Relaxed surfaces of Bi2MgMnO6 (P21/c)

Miller indices refer to the conventional cell with roughly a = 5.4 Å, b = 5.6 Å, c = 9.4 Å, beta = 124.8°. A slab's termination, or an adsorbate's site, needn't be the most stable one. Unless it was free, the lattice is the bulk crystal's, which may come from another functional.

A (010) slab (8 Bi, 4 Mg, 4 Mn and 24 O atoms), relaxed in r2SCAN:
40
Lattice="5.3614 0 0 0.0076 7.7148 0 0 0 25.4002" pbc="T T F"
O 1.836 0.179 7.505
O 1.563 3.632 7.517
Bi 2.631 5.929 7.995
O 4.876 2.055 8.279
Mg 0.133 0.133 8.545
Bi 2.667 1.967 8.61
Mn 0.145 3.788 8.602
O 0.571 5.72 8.617
O 3.835 4.273 9.481
O 3.679 7.236 9.596
O 0.978 3.513 10.131
O 1.036 0.229 10.311
Bi 5.224 5.823 10.923
O 3.101 1.812 11.071
Mg 2.685 3.831 11.21
Mn 2.624 7.705 11.289
O 2.234 5.849 11.457
Bi 5.305 1.788 11.679
O 4.248 7.483 12.305
O 4.313 4.203 12.539
O 1.628 0.346 12.861
O 1.564 3.625 13.095
Bi 2.629 5.645 13.721
O 4.911 1.991 13.942
Mn 5.302 3.847 14.111
Mg 0.008 7.689 14.19
O 0.425 5.67 14.327
Bi 2.54 1.964 14.477
O 3.721 4.087 15.089
O 3.661 7.372 15.267
O 0.995 3.38 15.804
O 1.151 0.417 15.918
O 3.248 1.863 16.784
Bi 5.353 5.822 16.79
Mn 2.831 7.646 16.798
Mg 2.818 3.99 16.854
O 2.201 5.912 17.121
Bi 5.309 2.071 17.404
O 4.521 4.036 17.895
O 4.248 7.489 17.881

A (001) slab (8 Bi, 4 Mg, 4 Mn and 24 O atoms, net moment 0.7 μB), relaxed in r2SCAN with the first 16 atoms held:
40
Lattice="5.3614 0 0 0 5.6241 0 0 0 28.4141" pbc="T T F"
Mn 5.35 0 11.458
Mg 2.669 2.812 11.458
O 1.56 4.563 11.718
O 1.03 1.56 11.828
Bi 2.628 0.308 13.318
O 4.9 5.459 13.303
O 3.116 2.647 13.469
Bi 0.026 3.12 13.455
O 1.624 4.372 14.945
O 1.095 1.751 15.055
Mg 5.346 0 15.315
Mn 2.666 2.812 15.315
O 4.237 3.873 15.575
O 3.707 1.252 15.685
Bi 5.305 2.504 17.175
O 2.216 2.977 17.161
O 1.103 1.748 7.505
O 1.605 4.389 7.513
Mg 5.352 5.566 7.604
Mn 2.53 2.827 7.761
O 3.74 1.324 7.949
O 4.087 3.97 7.915
Bi 5.233 2.532 9.27
Bi 2.648 5.386 9.337
O 2.252 2.927 9.509
O 0.344 0.186 9.626
O 4.396 3.976 11.228
O 3.747 1.017 11.314
Bi 2.63 5.343 17.062
O 0.409 0.135 17.351
O 3.66 0.932 18.995
O 4.474 3.822 19.041
Mg 2.65 2.865 19.17
Mn 5.36 5.612 19.224
O 1.603 4.598 19.547
O 1.008 1.659 19.632
Bi 2.713 0.431 20.94
Bi 5.274 3.164 20.98
O 4.865 5.437 21.049
O 3.228 2.575 21.148

A (11-1) slab (12 Bi, 6 Mg, 6 Mn and 36 O atoms), relaxed in r2SCAN:
60
Lattice="7.7148 0 0 -0.0053 7.7701 0 0 0 26.3214" pbc="T T F"
O 4.535 7.386 7.216
Bi 5.872 1.271 7.415
O 7.314 7.399 7.405
Bi 5.816 5.641 7.588
O 5.673 3.301 8.705
O 0.332 1.636 9.03
O 3.536 1.811 9.066
O 4.247 5.43 9.139
Mg 3.781 7.471 9.091
Mn -0.003 7.538 9.226
O 7.265 5.628 9.273
O 5.836 0.3 9.364
Mn 3.958 3.563 9.382
Mg 7.65 3.596 9.399
O 1.813 7.263 9.375
O 2.055 3.865 9.739
Bi 1.92 1.615 10.628
O 4.329 3.425 11.109
Bi 1.968 5.683 11.098
O -0.006 7.756 11.139
O 7.333 3.265 11.323
O 3.747 7.746 11.281
Bi 5.826 1.312 11.367
Bi 5.81 5.279 11.628
O 0.274 5.364 12.741
O 3.65 5.534 12.739
O 1.846 3.089 12.944
O 5.709 7.245 12.969
Mg 3.849 3.514 13.161
Mn 7.707 3.514 13.161
Mn 3.847 7.399 13.161
Mg 7.704 7.399 13.161
O 5.853 3.939 13.378
O 1.984 7.553 13.353
O 4.049 1.494 13.582
O 7.425 1.663 13.581
Bi 1.889 1.749 14.694
O 0.366 3.763 14.998
Bi 1.873 5.716 14.954
O 3.947 7.052 15.04
Bi 5.731 1.345 15.223
O 3.37 3.602 15.212
O 7.7 7.042 15.183
Bi 5.779 5.412 15.694
O 5.644 3.162 16.582
Mg 0.049 3.432 16.922
Mn 3.741 3.464 16.94
O 5.881 7.534 16.946
O 0.434 1.399 17.048
O 1.863 6.727 16.957
Mn 7.696 7.26 17.095
O 3.452 1.598 17.182
Mg 3.913 7.326 17.23
O 4.163 5.216 17.256
O 7.367 5.392 17.292
O 2.026 3.727 17.616
Bi 1.883 1.386 18.733
Bi 1.827 5.757 18.907
O 0.38 7.399 18.916
O 3.159 7.411 19.105

A (10-1) slab (8 Bi, 4 Mg, 4 Mn and 24 O atoms), relaxed in r2SCAN:
40
Lattice="5.6241 0 0 0 7.7148 0 0 0 24.7212" pbc="T T F"
O 3.85 0.298 7.38
O 4.029 3.613 7.521
Bi 2.747 2.012 8.137
O 5.4 5.731 8.057
Bi 3.211 6.077 8.152
Mg 5.545 0.095 8.46
Mn 5.501 3.911 8.532
O 0.145 2.071 8.742
O 1.538 4.265 9.424
O 1.636 7.382 9.495
O 4.223 7.164 9.903
O 4.61 4.087 10.074
O 3.025 1.839 10.336
Bi 0.384 5.782 10.898
Mg 2.792 3.867 11.001
Mn 2.792 7.703 10.967
Bi 5.373 2.037 11.107
O 2.614 5.897 11.528
O 1.299 0.465 12.095
O 1.147 3.477 12.256
O 3.959 0.361 12.466
O 4.111 3.373 12.627
O 5.426 5.655 13.194
Bi 2.561 1.801 13.616
Mg 5.604 7.685 13.721
Mn 5.604 3.85 13.755
Bi 3.196 5.77 13.824
O 0.213 1.999 14.386
O 1.798 7.465 14.648
O 1.41 4.389 14.82
O 4.448 4.171 15.227
O 4.35 7.286 15.297
O 2.958 1.767 15.98
Mn 2.688 7.641 16.19
Mg 2.731 3.743 16.263
Bi 5.557 1.826 16.585
Bi 0.397 5.476 16.57
O 2.587 5.821 16.666
O 1.216 0.225 17.2
O 1.036 3.539 17.342

A (11-3) slab (16 Bi, 8 Mg, 8 Mn and 48 O atoms), relaxed in r2SCAN:
80
Lattice="7.7701 0 0 0.3766 10.9394 0 0 0 25.2274" pbc="T T F"
O 3.43 4.438 7.344
O 7.488 1.257 7.465
O 0.241 6.566 7.531
O 3.901 10.102 7.61
O 6.104 8.361 8.014
Bi 5.908 10.596 8.343
Mg 3.82 2.883 8.436
Bi 2.038 10.759 8.398
Bi 2.176 5.557 8.499
Mn 7.731 2.5 8.596
O 5.911 3.115 8.62
Bi 6.154 5.394 8.649
Mn 7.87 8.012 8.554
O 1.956 8.297 8.603
Mg 4.062 8.292 8.565
O 1.876 2.146 8.677
O 0.353 4.304 9.404
O 4.17 6.544 9.612
O 7.609 9.654 9.706
O 4.336 1.167 9.756
O 7.431 7.014 9.998
O 4.683 9.479 10.114
O 7.522 1.711 10.206
O 3.589 3.936 10.207
O 2.418 10.936 10.64
Bi 1.936 2.526 11.032
Bi 5.599 2.62 11.026
O 5.896 5.036 10.965
Mn 3.919 0.01 11.229
Mg 7.931 5.437 11.208
Mn 4.054 5.517 11.194
Mg 0.385 10.929 11.266
Bi 6.33 8.481 11.358
O 2.185 5.911 11.473
Bi 2.49 8.278 11.546
O 5.721 0.018 11.758
O 3.576 1.547 12.307
O 4.443 7.044 12.256
O 0.546 9.233 12.424
O 0.614 3.937 12.576
O 3.834 9.754 12.652
O 3.901 4.458 12.804
O 0.495 1.204 12.92
O 7.774 6.647 12.971
O 6.119 2.734 13.469
Bi 1.957 5.413 13.681
O 2.263 7.78 13.754
Bi 5.888 5.209 13.869
Mn 0.152 2.742 13.998
Mg 4.062 2.761 13.961
Mn 0.393 8.174 14.033
Mg 4.287 8.254 14.02
Bi 6.242 0.131 14.201
Bi 2.134 0.225 14.195
O 6.322 8.654 14.263
O 2.03 2.754 14.587
O 4.319 1.04 15.022
O 0.858 9.755 15.021
O 7.534 4.211 15.113
O 4.787 6.676 15.229
O 7.505 1.584 15.472
O 4.608 4.036 15.521
O 0.278 7.147 15.615
O 4.094 9.387 15.824
Mn 4.11 0.251 16.631
O 2.195 0.606 16.55
O 2.491 5.394 16.624
Bi 6.063 8.296 16.578
O 6.307 10.576 16.608
Mg 0.385 5.398 16.663
Mn 4.348 5.679 16.673
Bi 2.271 8.133 16.729
Bi 2.409 2.932 16.829
Mg 0.627 10.808 16.791
Bi 6.31 3.094 16.884
O 6.114 5.33 17.214
O 0.546 3.589 17.618
O 4.207 7.125 17.696
O 4.352 1.494 17.763
O 1.017 9.252 17.883

A (11-2) slab (12 Bi, 6 Mg, 6 Mn and 36 O atoms, net moment 2 μB), relaxed in r2SCAN with the first 24 atoms held:
60
Lattice="7.7701 0 0 -3.6942 8.6333 0 0 0 24.928" pbc="T T F"
O -1.845 4.773 10.698
O 3.569 1.072 10.762
Mg 0.188 5.188 10.943
Mn 4.073 5.188 10.943
O 0.501 0.67 11.123
O 2.221 5.602 11.187
O 0.615 3.296 11.659
Bi 2.475 7.802 12.005
Bi -1.465 7.951 11.994
O 6.108 1.928 12.222
O 3.882 3.735 12.164
O 4.484 6.34 12.412
Mn 0.186 1.742 12.676
Mg 4.071 1.742 12.676
O -0.036 5.777 12.941
O 2.033 1.556 13.131
O 0.565 8.382 13.189
Bi 1.972 4.315 13.348
Bi 5.912 4.166 13.359
O 7.526 0.188 13.694
O -0.13 2.813 14.23
O 2.226 6.515 14.165
Mn 0.374 6.929 14.41
Mg 4.259 6.929 14.41
O 1.847 3.426 7.226
Mg 3.794 3.29 7.577
Mn 0.07 3.418 7.616
O 5.934 3.786 7.701
O 0.309 7.384 7.732
O 4.233 1.539 8.266
Bi 2.002 6.254 8.434
O -0.177 1.87 8.626
Bi -1.588 6.141 8.624
O 1.994 0.14 8.825
O 0.388 4.881 8.944
Mn 0.123 8.618 9.115
Mg 0.012 0.001 9.312
O 3.711 4.02 9.474
O 2.038 8.209 9.49
O 4.255 6.665 9.731
Bi 5.637 2.577 9.761
Bi 1.901 2.291 9.866
O -0.337 7.049 10.235
O 4.396 2.568 14.629
O -1.475 7.463 14.686
O 4.87 5.175 15.122
Bi 2.775 0.94 15.482
O 0.19 5.442 15.614
Bi 6.654 0.821 15.663
O 2.417 4.036 15.857
O 0.768 8.043 15.851
Mg 0.416 3.419 16.021
Mn 4.269 3.543 16.246
O 3.702 7.465 16.278
O 0.83 1.465 16.399
O 6.215 3.61 16.687
Bi -1.709 5.783 16.792
Bi 2.322 5.978 16.926
O 3.809 2.122 17.101
O 4.104 4.885 17.569

A (111) slab (16 Bi, 8 Mg, 8 Mn and 48 O atoms), relaxed in r2SCAN:
80
Lattice="7.7701 0 0 -0.3661 10.9472 0 0 0 25.13" pbc="T T F"
O 0.44 1.665 7.48
O 3.575 3.927 7.472
O -0.21 7.101 7.486
O 3.6 9.285 7.579
O 5.962 0.019 8.039
Bi 5.839 8.214 8.147
Bi 6.188 2.253 8.288
Bi 1.736 8.071 8.338
Mg -0.025 5.454 8.514
Bi 2.127 2.482 8.587
Mn 3.973 5.193 8.569
O 2.158 5.93 8.552
Mn 3.824 10.696 8.616
Mg -0.105 10.943 8.587
O 5.81 4.851 8.681
O 1.906 10.866 8.916
O 4.343 1.516 9.437
O 4.508 6.981 9.448
O 7.291 9.169 9.555
O 0.572 3.839 9.66
O 7.393 1.353 10.006
O 3.686 4.389 10.148
O 4.126 9.863 10.152
O -0.166 6.514 10.254
O 1.875 8.187 10.597
Bi 5.712 5.494 11.012
Mg 4.087 2.636 11.136
Bi 1.82 5.568 11.064
Mg 3.963 8.096 11.141
O 2.013 2.18 11.171
Mn 0.18 2.715 11.175
Mn 0 8.144 11.193
O 6.109 3.232 11.311
Bi 2.132 10.753 11.304
Bi 5.924 10.733 11.476
O 5.973 8.18 11.662
O 0.259 9.784 12.146
O 4.572 1.063 12.446
O 0.611 4.156 12.377
O 3.599 6.475 12.427
O 7.65 1.559 12.684
O 0.488 7.094 12.703
O 3.476 9.413 12.753
O 3.827 3.785 12.984
O 5.884 5.389 13.468
Bi 5.932 2.836 13.654
Bi 1.954 2.816 13.826
O 5.748 10.337 13.819
Mn 4.087 5.425 13.937
O 2.44 0.442 13.959
Mg 0.124 5.473 13.989
Mg -0.001 10.932 13.994
Mn 3.907 10.854 13.955
Bi 2.267 8.001 14.066
Bi 6.144 8.075 14.118
O 2.211 5.382 14.533
O 4.252 7.055 14.876
O -0.04 3.706 14.978
O 0.4 9.18 14.982
O 4.829 1.269 15.124
O 3.515 9.73 15.47
O 4.565 4.4 15.574
O 0.109 1.106 15.693
O 7.349 6.588 15.682
O 2.181 2.703 16.214
O 6.046 8.718 16.449
Bi 2.326 0.139 16.543
Mg 4.192 2.626 16.543
Mn 0.262 2.873 16.514
O 1.929 7.639 16.578
Mg 4.112 8.115 16.616
Mn 0.113 8.376 16.561
Bi 6.034 0.369 16.842
Bi 2.351 5.498 16.792
Bi 6.018 5.355 16.983
O 6.261 2.603 17.091
O 4.012 0.957 17.65
O 0.486 4.284 17.551
O 4.296 6.468 17.644
O 0.512 9.642 17.658
